Relaxed structures from a DFT study of interstitial Na at the I3 (T2) stacking fault on (0001) in Si (P63/mmc)

They can include metastable forms, forms that only their symmetry keeps from distorting, and reference structures, such as a clean host or a free molecule. Many lattices were held, and may come from another functional. Learned potentials proposed many of the starting structures, and made any amorphous part.

A periodic cell with the fault and a point defect at one site (1 Na and 240 Si atoms, charge +1), relaxed in r2SCAN:
241
Lattice="11.487 -6.632 0 0 13.264 0 0 0 31.6319" pbc="T T T"
Si 3.84 -0.007 0.028
Si 7.653 0.008 0.034
Si 11.481 -0.008 0.034
Si 1.914 3.329 0.027
Si 9.581 3.315 0.034
Si 3.833 6.624 0.034
Si 7.661 6.64 0.034
Si 11.474 6.625 0.028
Si 5.733 9.948 0.035
Si 9.505 -3.277 0.062
Si 5.809 3.354 0.062
Si 1.914 9.87 0.063
Si 9.562 -3.31 2.423
Si -0.001 0 2.398
Si 3.829 0 2.399
Si 7.657 0.003 2.403
Si 11.485 -0.002 2.403
Si 1.914 3.316 2.398
Si 5.753 3.322 2.423
Si 9.575 3.316 2.402
Si 3.83 6.63 2.402
Si 7.659 6.635 2.402
Si 1.914 9.937 2.423
Si 5.74 9.948 2.403
Si 1.914 -1.106 3.196
Si 5.744 -1.105 3.199
Si 9.57 -1.099 3.209
Si -0.001 2.211 3.196
Si 3.83 2.211 3.195
Si 7.665 2.21 3.209
Si 11.482 2.206 3.209
Si 1.914 5.527 3.199
Si 5.746 5.533 3.209
Si 9.572 5.526 3.199
Si 3.833 8.837 3.209
Si 7.651 8.842 3.209
Si 7.656 -4.421 5.575
Si 1.915 -1.105 5.566
Si 5.743 -1.104 5.569
Si 9.571 -1.103 5.575
Si 0 2.211 5.566
Si 3.83 2.212 5.566
Si 7.66 2.211 5.575
Si 11.486 2.209 5.575
Si 1.915 5.526 5.568
Si 5.745 5.53 5.575
Si 9.574 5.528 5.568
Si 3.83 8.841 5.575
Si 5.742 -3.314 6.37
Si 9.572 -3.316 6.366
Si 0.001 0.001 6.365
Si 3.828 0.001 6.364
Si 7.656 0.001 6.37
Si 1.914 3.316 6.364
Si 5.744 3.317 6.366
Si 9.573 3.318 6.37
Si 0.001 6.631 6.37
Si 3.828 6.631 6.37
Si 7.66 6.633 6.37
Si 1.914 9.948 6.366
Si 5.744 -3.315 8.737
Si 9.573 -3.316 8.734
Si 0.001 0.001 8.733
Si 3.829 0.001 8.733
Si 7.658 0.001 8.737
Si 1.915 3.316 8.733
Si 5.743 3.317 8.734
Si 9.573 3.318 8.737
Si 0.001 6.632 8.737
Si 3.829 6.632 8.737
Si 7.659 6.633 8.737
Si 1.915 9.949 8.734
Si 7.659 -4.42 9.532
Si 1.915 -1.104 9.53
Si 5.743 -1.104 9.532
Si 9.573 -1.105 9.532
Si 0.001 2.211 9.53
Si 3.829 2.211 9.53
Si 7.658 2.212 9.532
Si 1.915 5.526 9.532
Si 5.744 5.527 9.531
Si 9.574 5.528 9.532
Si 0.001 8.844 9.531
Si 3.829 8.844 9.532
Si 7.659 -4.42 11.901
Si 1.915 -1.104 11.9
Si 5.744 -1.104 11.902
Si 9.573 -1.105 11.901
Si 0.001 2.211 11.9
Si 3.83 2.211 11.9
Si 7.659 2.212 11.901
Si 1.915 5.527 11.901
Si 5.744 5.527 11.901
Si 9.574 5.528 11.902
Si 0.001 8.844 11.901
Si 3.83 8.844 11.901
Si 5.744 -3.315 12.693
Si 9.574 -3.316 12.692
Si 0.001 0.001 12.693
Si 3.829 0.001 12.693
Si 7.659 0.001 12.692
Si 1.915 3.316 12.692
Si 5.744 3.316 12.692
Si 9.573 3.317 12.692
Si 0.001 6.633 12.693
Si 3.83 6.633 12.692
Si 7.659 6.633 12.692
Si 1.915 9.949 12.692
Si 5.745 -3.315 15.043
Si 9.574 -3.316 15.042
Si 0.002 0.001 15.043
Si 3.83 0.001 15.042
Si 7.659 0.001 15.042
Si 1.916 3.316 15.042
Si 5.744 3.316 15.042
Si 9.574 3.317 15.042
Si 0.001 6.633 15.043
Si 3.83 6.633 15.042
Si 7.66 6.633 15.042
Si 1.916 9.95 15.042
Si 9.574 -5.526 15.834
Si 3.83 -2.21 15.834
Si 7.66 -2.21 15.833
Si 1.916 1.106 15.835
Si 5.744 1.106 15.834
Si 9.574 1.106 15.833
Si 0.001 4.422 15.834
Si 3.83 4.422 15.834
Si 7.659 4.422 15.833
Si 1.916 7.739 15.833
Si 5.745 7.738 15.833
Si 0.001 11.054 15.834
Si 9.575 -5.526 18.205
Si 3.83 -2.209 18.205
Si 7.66 -2.211 18.204
Si 1.916 1.106 18.207
Si 5.744 1.106 18.205
Si 9.574 1.106 18.205
Si 0.002 4.421 18.205
Si 3.83 4.421 18.205
Si 7.658 4.421 18.204
Si 1.916 7.739 18.204
Si 5.745 7.738 18.205
Si 0.001 11.055 18.205
Si 5.745 -3.314 18.994
Si 9.575 -3.316 18.997
Si 0.002 0.001 18.999
Si 3.83 0.001 18.999
Si 7.659 0 18.994
Si 1.916 3.316 18.999
Si 5.744 3.316 18.997
Si 9.574 3.318 18.994
Si 0.002 6.632 18.994
Si 3.83 6.632 18.994
Si 7.66 6.632 18.994
Si 1.916 9.95 18.997
Si 5.743 -3.315 21.343
Si 9.573 -3.316 21.347
Si 0.001 0 21.35
Si 3.829 0 21.35
Si 7.657 0 21.343
Si 1.915 3.315 21.35
Si 5.744 3.316 21.347
Si 9.574 3.318 21.343
Si 0.002 6.631 21.343
Si 3.829 6.63 21.343
Si 7.66 6.632 21.343
Si 1.915 9.948 21.347
Si 7.656 -4.422 22.133
Si 1.915 -1.106 22.143
Si 5.744 -1.105 22.14
Si 9.572 -1.103 22.133
Si 0 2.211 22.143
Si 3.83 2.211 22.143
Si 7.661 2.21 22.133
Si 1.915 5.526 22.14
Si 5.745 5.529 22.133
Si 9.574 5.527 22.14
Si -0.001 8.841 22.133
Si 3.831 8.841 22.133
Si 1.915 -1.107 24.515
Si 5.744 -1.106 24.511
Si 9.57 -1.099 24.501
Si -0.001 2.211 24.515
Si 3.83 2.211 24.515
Si 7.665 2.21 24.501
Si 11.483 2.205 24.501
Si 1.915 5.528 24.511
Si 5.746 5.533 24.501
Si 9.572 5.526 24.511
Si 3.834 8.837 24.501
Si 7.651 8.841 24.501
Si 9.562 -3.31 25.286
Si -0.001 0 25.31
Si 3.83 0 25.31
Si 7.657 0.003 25.307
Si 11.485 -0.002 25.307
Si 1.914 3.317 25.31
Si 5.754 3.322 25.286
Si 9.576 3.315 25.307
Si 3.831 6.63 25.307
Si 7.659 6.634 25.307
Si 1.915 9.936 25.286
Si 5.741 9.948 25.307
Si 9.503 -3.277 27.646
Si 5.811 3.355 27.646
Si 1.914 9.868 27.646
Si 3.841 -0.008 27.68
Si 7.653 0.008 27.675
Si 11.482 -0.008 27.675
Si 1.913 3.331 27.68
Si 9.581 3.315 27.675
Si 3.834 6.624 27.675
Si 7.662 6.64 27.675
Si 11.473 6.624 27.68
Si 5.734 9.947 27.675
Si 11.391 -4.367 28.449
Si 3.923 2.265 28.449
Si 1.914 12.048 28.449
Si 5.751 -1.11 28.487
Si 9.562 -1.089 28.487
Si 7.676 2.211 28.487
Si 11.478 2.194 28.487
Si 1.914 5.536 28.487
Si 5.753 5.542 28.487
Si 9.564 5.522 28.487
Si 3.838 8.826 28.487
Si 7.639 8.843 28.487
Na 1.914 1.105 29.662
Si 11.392 -4.367 30.889
Si 5.75 -1.11 30.854
Si 9.562 -1.09 30.855
Si 7.676 2.211 30.855
Si 11.478 2.194 30.855
Si 3.922 2.264 30.889
Si 1.914 5.535 30.854
Si 5.753 5.542 30.855
Si 9.565 5.522 30.854
Si 3.837 8.826 30.855
Si 7.639 8.843 30.855
Si 1.914 12.05 30.889

A periodic cell with the fault and a point defect at one site (1 Na and 240 Si atoms, charge +1), relaxed in r2SCAN:
241
Lattice="11.487 -6.632 0 0 13.264 0 0 0 31.6319" pbc="T T T"
Si 0.003 -0.003 0.014
Si 3.834 -0.003 0.014
Si 7.661 0 0.012
Si 1.919 3.315 0.014
Si 9.579 3.313 0.012
Si 0.003 6.628 0.012
Si 3.835 6.628 0.012
Si 7.663 6.632 0.012
Si 5.745 9.945 0.012
Si 9.508 -3.278 2.35
Si 3.846 -0.01 2.384
Si 7.658 0.006 2.38
Si 1.918 3.33 2.384
Si 9.586 3.314 2.38
Si 5.815 3.354 2.351
Si 0 6.623 2.38
Si 3.838 6.623 2.38
Si 7.666 6.638 2.38
Si 11.477 6.623 2.384
Si 1.919 9.867 2.351
Si 5.739 9.946 2.38
Si 11.395 -4.367 3.154
Si 5.756 -1.111 3.192
Si 9.567 -1.09 3.192
Si 7.681 2.21 3.192
Si 11.482 2.193 3.192
Si 3.929 2.264 3.154
Si 1.919 5.534 3.192
Si 5.758 5.541 3.192
Si 9.569 5.52 3.192
Si 3.842 8.825 3.192
Si 7.644 8.842 3.192
Si 1.918 12.047 3.154
Na 1.917 1.105 4.361
Si 11.398 -4.368 5.594
Si 5.755 -1.111 5.56
Si 9.567 -1.09 5.56
Si 7.681 2.21 5.56
Si 11.483 2.193 5.56
Si 3.927 2.263 5.594
Si 1.919 5.534 5.56
Si 5.758 5.541 5.56
Si 9.57 5.521 5.56
Si 3.842 8.825 5.56
Si 7.644 8.842 5.56
Si 1.919 12.05 5.594
Si 9.51 -3.278 6.4
Si 3.845 -0.009 6.365
Si 7.658 0.007 6.371
Si 1.919 3.329 6.365
Si 9.586 3.315 6.371
Si 5.814 3.353 6.4
Si 0 6.623 6.372
Si 3.838 6.623 6.371
Si 7.667 6.639 6.371
Si 11.479 6.624 6.365
Si 1.919 9.87 6.4
Si 5.739 9.947 6.372
Si 5.746 -3.317 8.74
Si 0.004 -0.001 8.735
Si 3.834 -0.001 8.736
Si 7.662 0.002 8.739
Si 1.919 3.315 8.735
Si 9.58 3.315 8.739
Si 0.003 6.629 8.74
Si 3.836 6.629 8.739
Si 7.664 6.634 8.74
Si 9.567 -3.311 8.761
Si 5.758 3.321 8.76
Si 1.919 9.936 8.761
Si 1.919 -1.107 9.532
Si 5.749 -1.106 9.536
Si 9.575 -1.099 9.546
Si 0.004 2.211 9.532
Si 3.835 2.21 9.532
Si 7.67 2.209 9.545
Si 1.92 5.526 9.535
Si 5.751 5.532 9.545
Si 9.577 5.526 9.535
Si 0.001 8.837 9.546
Si 3.839 8.837 9.545
Si 7.656 8.841 9.546
Si 7.661 -4.422 11.914
Si 1.92 -1.106 11.905
Si 5.748 -1.106 11.907
Si 9.577 -1.104 11.914
Si 0.005 2.21 11.904
Si 3.834 2.21 11.905
Si 7.665 2.21 11.913
Si 1.919 5.525 11.906
Si 5.749 5.528 11.913
Si 9.578 5.526 11.906
Si 0.004 8.84 11.914
Si 3.835 8.84 11.913
Si 5.748 -3.315 12.704
Si 9.577 -3.317 12.7
Si 0.005 -0.001 12.698
Si 3.834 -0.001 12.698
Si 7.661 -0.001 12.703
Si 1.919 3.315 12.698
Si 5.748 3.315 12.7
Si 9.578 3.317 12.703
Si 0.006 6.63 12.704
Si 3.833 6.63 12.703
Si 7.665 6.631 12.703
Si 1.919 9.947 12.7
Si 0.006 -0.001 15.049
Si 3.834 0 15.049
Si 1.92 3.315 15.049
Si 5.749 -3.316 15.053
Si 9.579 -3.317 15.05
Si 7.662 -0.001 15.053
Si 5.748 3.315 15.051
Si 9.578 3.316 15.053
Si 0.006 6.631 15.053
Si 3.834 6.631 15.052
Si 7.664 6.631 15.053
Si 1.92 9.948 15.05
Si 9.579 -5.528 15.842
Si 3.834 -2.211 15.842
Si 7.664 -2.212 15.843
Si 1.92 1.105 15.841
Si 5.748 1.104 15.842
Si 9.578 1.104 15.842
Si 0.006 4.42 15.842
Si 3.834 4.42 15.842
Si 7.662 4.42 15.843
Si 1.92 7.737 15.843
Si 5.749 7.736 15.842
Si 0.006 11.053 15.842
Si 9.578 -5.528 18.213
Si 3.834 -2.211 18.214
Si 7.663 -2.212 18.214
Si 1.919 1.104 18.212
Si 5.748 1.104 18.214
Si 9.577 1.104 18.213
Si 0.005 4.42 18.213
Si 3.834 4.42 18.213
Si 7.662 4.42 18.214
Si 1.919 7.737 18.214
Si 5.748 7.736 18.213
Si 0.005 11.053 18.213
Si 5.749 -3.317 19.005
Si 9.578 -3.318 19.005
Si 0.006 -0.001 19.005
Si 3.834 -0.001 19.005
Si 7.663 -0.001 19.004
Si 1.92 3.314 19.005
Si 5.748 3.314 19.005
Si 9.578 3.315 19.004
Si 0.005 6.631 19.004
Si 3.834 6.631 19.004
Si 7.663 6.631 19.004
Si 1.92 9.947 19.005
Si 5.747 -3.318 21.355
Si 9.577 -3.318 21.355
Si 0.005 -0.002 21.355
Si 3.833 -0.002 21.355
Si 7.662 -0.002 21.354
Si 1.919 3.313 21.355
Si 5.747 3.314 21.355
Si 9.577 3.314 21.354
Si 0.004 6.63 21.354
Si 3.833 6.63 21.354
Si 7.662 6.63 21.354
Si 1.919 9.947 21.355
Si 7.662 -4.423 22.146
Si 1.919 -1.107 22.147
Si 5.747 -1.107 22.145
Si 9.577 -1.107 22.146
Si 0.004 2.209 22.147
Si 3.833 2.209 22.147
Si 7.662 2.209 22.146
Si 1.919 5.524 22.145
Si 5.748 5.525 22.146
Si 9.577 5.525 22.145
Si 0.004 8.841 22.146
Si 3.833 8.841 22.146
Si 7.663 -4.423 24.515
Si 1.919 -1.107 24.517
Si 5.747 -1.107 24.515
Si 9.577 -1.108 24.515
Si 0.005 2.208 24.517
Si 3.833 2.208 24.517
Si 7.662 2.209 24.515
Si 1.919 5.523 24.514
Si 5.748 5.524 24.515
Si 9.578 5.525 24.514
Si 0.005 8.84 24.515
Si 3.833 8.841 24.515
Si 5.748 -3.318 25.31
Si 9.577 -3.319 25.312
Si 0.004 -0.002 25.314
Si 3.833 -0.002 25.314
Si 7.662 -0.003 25.309
Si 1.919 3.313 25.314
Si 5.747 3.313 25.312
Si 9.577 3.314 25.309
Si 0.005 6.629 25.31
Si 3.833 6.629 25.309
Si 7.663 6.629 25.31
Si 1.919 9.946 25.312
Si 5.747 -3.317 27.676
Si 9.576 -3.318 27.68
Si 0.004 -0.002 27.683
Si 3.833 -0.002 27.683
Si 7.66 -0.002 27.676
Si 1.918 3.313 27.682
Si 5.748 3.314 27.681
Si 9.577 3.315 27.676
Si 0.005 6.628 27.676
Si 3.832 6.628 27.676
Si 7.663 6.63 27.676
Si 1.918 9.945 27.68
Si 1.919 -1.108 28.48
Si 5.747 -1.107 28.478
Si 9.576 -1.105 28.471
Si 0.004 2.209 28.48
Si 3.833 2.209 28.48
Si 7.664 2.208 28.471
Si 1.919 5.524 28.478
Si 5.748 5.527 28.471
Si 9.577 5.525 28.478
Si 0.003 8.838 28.471
Si 3.835 8.838 28.471
Si 7.66 8.84 28.471
Si 5.749 -1.108 30.847
Si 9.575 -1.1 30.837
Si 7.669 2.207 30.837
Si 1.919 5.526 30.847
Si 5.75 5.531 30.837
Si 9.576 5.524 30.847
Si 0 8.835 30.837
Si 3.838 8.835 30.837
Si 7.655 8.839 30.837
Si 1.919 -1.109 30.851
Si 0.003 2.209 30.85
Si 3.835 2.209 30.851
Si 9.566 -3.312 31.622
Si 5.758 3.32 31.622
Si 1.919 9.934 31.622

A periodic cell with the fault and a point defect at one site (1 Na and 240 Si atoms, charge +1), relaxed in r2SCAN:
241
Lattice="11.487 -6.632 0 0 13.264 0 0 0 31.6319" pbc="T T T"
Si 11.483 -6.63 0.029
Si 5.739 -3.312 0.028
Si 9.568 -3.313 0.029
Si 3.825 0.003 0.026
Si 7.654 0.003 0.026
Si 11.482 0.002 0.029
Si 1.911 3.318 0.028
Si 5.739 3.318 0.026
Si 9.567 3.318 0.028
Si 3.825 6.634 0.029
Si 7.653 6.634 0.029
Si 1.91 9.951 0.029
Si 11.483 -6.63 2.395
Si 5.739 -3.313 2.395
Si 9.569 -3.313 2.395
Si 3.825 0.003 2.393
Si 7.654 0.003 2.393
Si 11.483 0.002 2.395
Si 1.911 3.318 2.395
Si 5.739 3.318 2.394
Si 9.568 3.318 2.395
Si 3.825 6.635 2.395
Si 7.654 6.635 2.395
Si 1.91 9.951 2.395
Si 7.654 -4.418 3.19
Si 11.483 -4.418 3.19
Si 1.911 -1.102 3.191
Si 5.74 -1.102 3.19
Si 9.568 -1.102 3.191
Si 3.826 2.213 3.19
Si 7.654 2.213 3.19
Si 11.483 2.214 3.19
Si 1.911 5.529 3.19
Si 5.74 5.529 3.191
Si 9.568 5.529 3.19
Si 3.825 8.846 3.19
Si 7.654 -4.418 5.557
Si 11.483 -4.418 5.557
Si 1.911 -1.102 5.558
Si 5.74 -1.102 5.557
Si 9.569 -1.102 5.558
Si 3.825 2.213 5.558
Si 7.654 2.213 5.557
Si 11.483 2.214 5.557
Si 1.911 5.529 5.557
Si 5.74 5.529 5.558
Si 9.569 5.529 5.557
Si 3.825 8.846 5.557
Si 11.483 -6.629 6.352
Si 5.739 -3.313 6.353
Si 9.568 -3.314 6.352
Si 3.825 0.003 6.353
Si 7.654 0.003 6.354
Si 11.483 0.003 6.352
Si 1.91 3.319 6.353
Si 5.739 3.319 6.354
Si 9.568 3.319 6.353
Si 3.825 6.635 6.352
Si 7.654 6.635 6.352
Si 1.91 9.95 6.352
Si 11.482 -6.629 8.719
Si 5.739 -3.314 8.72
Si 9.569 -3.314 8.719
Si 3.825 0.002 8.72
Si 7.654 0.002 8.72
Si 11.484 0.003 8.719
Si 1.91 3.319 8.72
Si 5.739 3.319 8.721
Si 9.569 3.319 8.72
Si 3.824 6.636 8.719
Si 7.655 6.636 8.719
Si 1.91 9.95 8.719
Si 7.655 -4.418 9.516
Si 11.483 -4.419 9.516
Si 5.74 -1.103 9.515
Si 9.571 -1.104 9.512
Si 3.825 2.214 9.515
Si 7.655 2.214 9.515
Si 11.483 2.213 9.516
Si 1.911 5.53 9.516
Si 5.74 5.532 9.512
Si 9.568 5.53 9.516
Si 3.825 8.846 9.516
Si 1.909 12.16 9.512
Si 7.655 -4.418 11.885
Si 11.483 -4.42 11.885
Si 5.74 -1.104 11.884
Si 9.574 -1.106 11.88
Si 3.823 2.214 11.884
Si 7.656 2.214 11.884
Si 11.483 2.212 11.885
Si 1.911 5.53 11.885
Si 5.74 5.536 11.88
Si 9.568 5.53 11.885
Si 3.824 8.846 11.885
Si 1.905 12.158 11.88
Si 11.481 -6.63 12.678
Si 5.739 -3.315 12.676
Si 9.569 -3.314 12.678
Si 3.819 -0.001 12.665
Si 7.66 -0.001 12.666
Si 11.484 0.002 12.678
Si 1.909 3.319 12.676
Si 5.739 3.326 12.665
Si 9.57 3.319 12.676
Si 3.825 6.636 12.677
Si 7.654 6.636 12.678
Si 1.909 9.95 12.678
Si 9.572 -3.315 15.028
Si 3.806 -0.008 15.013
Si 7.674 -0.008 15.013
Si 1.908 3.321 15.026
Si 5.74 3.342 15.013
Si 9.572 3.321 15.026
Si 0 6.634 15.028
Si 3.825 6.638 15.028
Si 7.655 6.638 15.028
Si 11.48 6.633 15.028
Si 1.908 9.949 15.028
Si 5.74 9.947 15.026
Si 5.74 1.108 15.723
Si 9.569 -5.524 15.825
Si 7.655 -2.215 15.819
Si 11.482 -2.207 15.825
Si 1.904 1.111 15.818
Si 9.575 1.111 15.819
Si 3.819 4.428 15.818
Si 7.66 4.428 15.819
Si 11.484 4.425 15.825
Si 1.911 7.74 15.825
Si 5.74 7.739 15.825
Si 3.825 11.049 15.819
Si 5.74 1.108 18.059
Si 9.569 -5.524 18.197
Si 7.66 -2.228 18.19
Si 11.486 -2.209 18.197
Si 1.89 1.113 18.19
Si 9.59 1.113 18.19
Si 3.811 4.439 18.19
Si 7.669 4.44 18.19
Si 11.481 4.423 18.197
Si 1.911 7.74 18.197
Si 5.74 7.743 18.197
Si 3.819 11.036 18.19
Si 5.74 -3.313 18.998
Si 9.578 -3.318 18.997
Si 3.785 -0.02 18.969
Si 7.696 -0.021 18.969
Si 1.911 3.319 18.998
Si 9.569 3.319 18.998
Si 5.74 3.366 18.969
Si 0.005 6.63 18.997
Si 3.826 6.644 18.997
Si 7.654 6.645 18.997
Si 11.475 6.63 18.997
Si 1.903 9.946 18.997
Na 5.741 1.105 20.566
Si 9.579 -3.336 21.348
Si 1.894 3.328 21.35
Si 0.021 6.637 21.348
Si 11.459 6.636 21.348
Si 3.811 6.654 21.348
Si 7.668 6.654 21.348
Si 1.901 9.928 21.348
Si 3.702 -0.068 21.402
Si 7.778 -0.069 21.403
Si 9.585 3.328 21.35
Si 5.74 3.46 21.402
Si 5.74 9.931 21.35
Si 7.662 -4.412 22.161
Si 9.66 -1.155 22.194
Si 5.74 -1.144 22.183
Si -0.001 2.203 22.161
Si 3.79 2.234 22.182
Si 7.69 2.233 22.183
Si 11.481 2.204 22.161
Si 1.921 5.531 22.161
Si 9.559 5.532 22.161
Si 5.74 5.633 22.193
Si 3.818 8.852 22.161
Si 1.821 12.109 22.193
Si 7.656 -4.417 24.531
Si 11.484 -4.421 24.531
Si 5.74 -1.11 24.546
Si 3.819 2.217 24.545
Si 7.661 2.217 24.546
Si 11.483 2.211 24.531
Si 1.913 5.53 24.531
Si 9.566 5.53 24.531
Si 3.824 8.847 24.531
Si 9.581 -1.11 24.555
Si 5.74 5.543 24.555
Si 1.898 12.154 24.555
Si 9.571 -3.322 25.338
Si 3.822 0.001 25.328
Si 7.657 0.001 25.328
Si 1.904 3.322 25.336
Si 5.739 3.322 25.328
Si 9.575 3.322 25.336
Si 0.004 6.637 25.338
Si 3.819 6.64 25.338
Si 7.66 6.64 25.338
Si 11.475 6.637 25.338
Si 1.909 9.942 25.338
Si 5.739 9.943 25.336
Si 11.48 -6.629 27.704
Si 9.569 -3.316 27.704
Si 3.824 0.002 27.697
Si 7.655 0.002 27.697
Si 11.485 0.003 27.704
Si 1.908 3.32 27.702
Si 5.739 3.32 27.697
Si 9.571 3.32 27.702
Si 3.823 6.636 27.704
Si 7.656 6.636 27.704
Si 1.91 9.948 27.704
Si 5.739 9.948 27.702
Si 7.654 -4.418 28.501
Si 11.483 -4.419 28.501
Si 1.91 -1.103 28.495
Si 5.74 -1.103 28.493
Si 9.57 -1.103 28.496
Si 3.825 2.214 28.493
Si 7.655 2.214 28.493
Si 11.483 2.213 28.501
Si 1.911 5.529 28.5
Si 5.74 5.531 28.495
Si 9.568 5.529 28.501
Si 3.825 8.846 28.501
Si 7.654 -4.418 30.867
Si 11.483 -4.419 30.867
Si 1.911 -1.103 30.863
Si 5.74 -1.102 30.861
Si 9.568 -1.103 30.863
Si 3.825 2.213 30.861
Si 7.654 2.213 30.861
Si 11.483 2.213 30.867
Si 1.911 5.529 30.866
Si 5.74 5.529 30.863
Si 9.569 5.529 30.867
Si 3.825 8.846 30.867
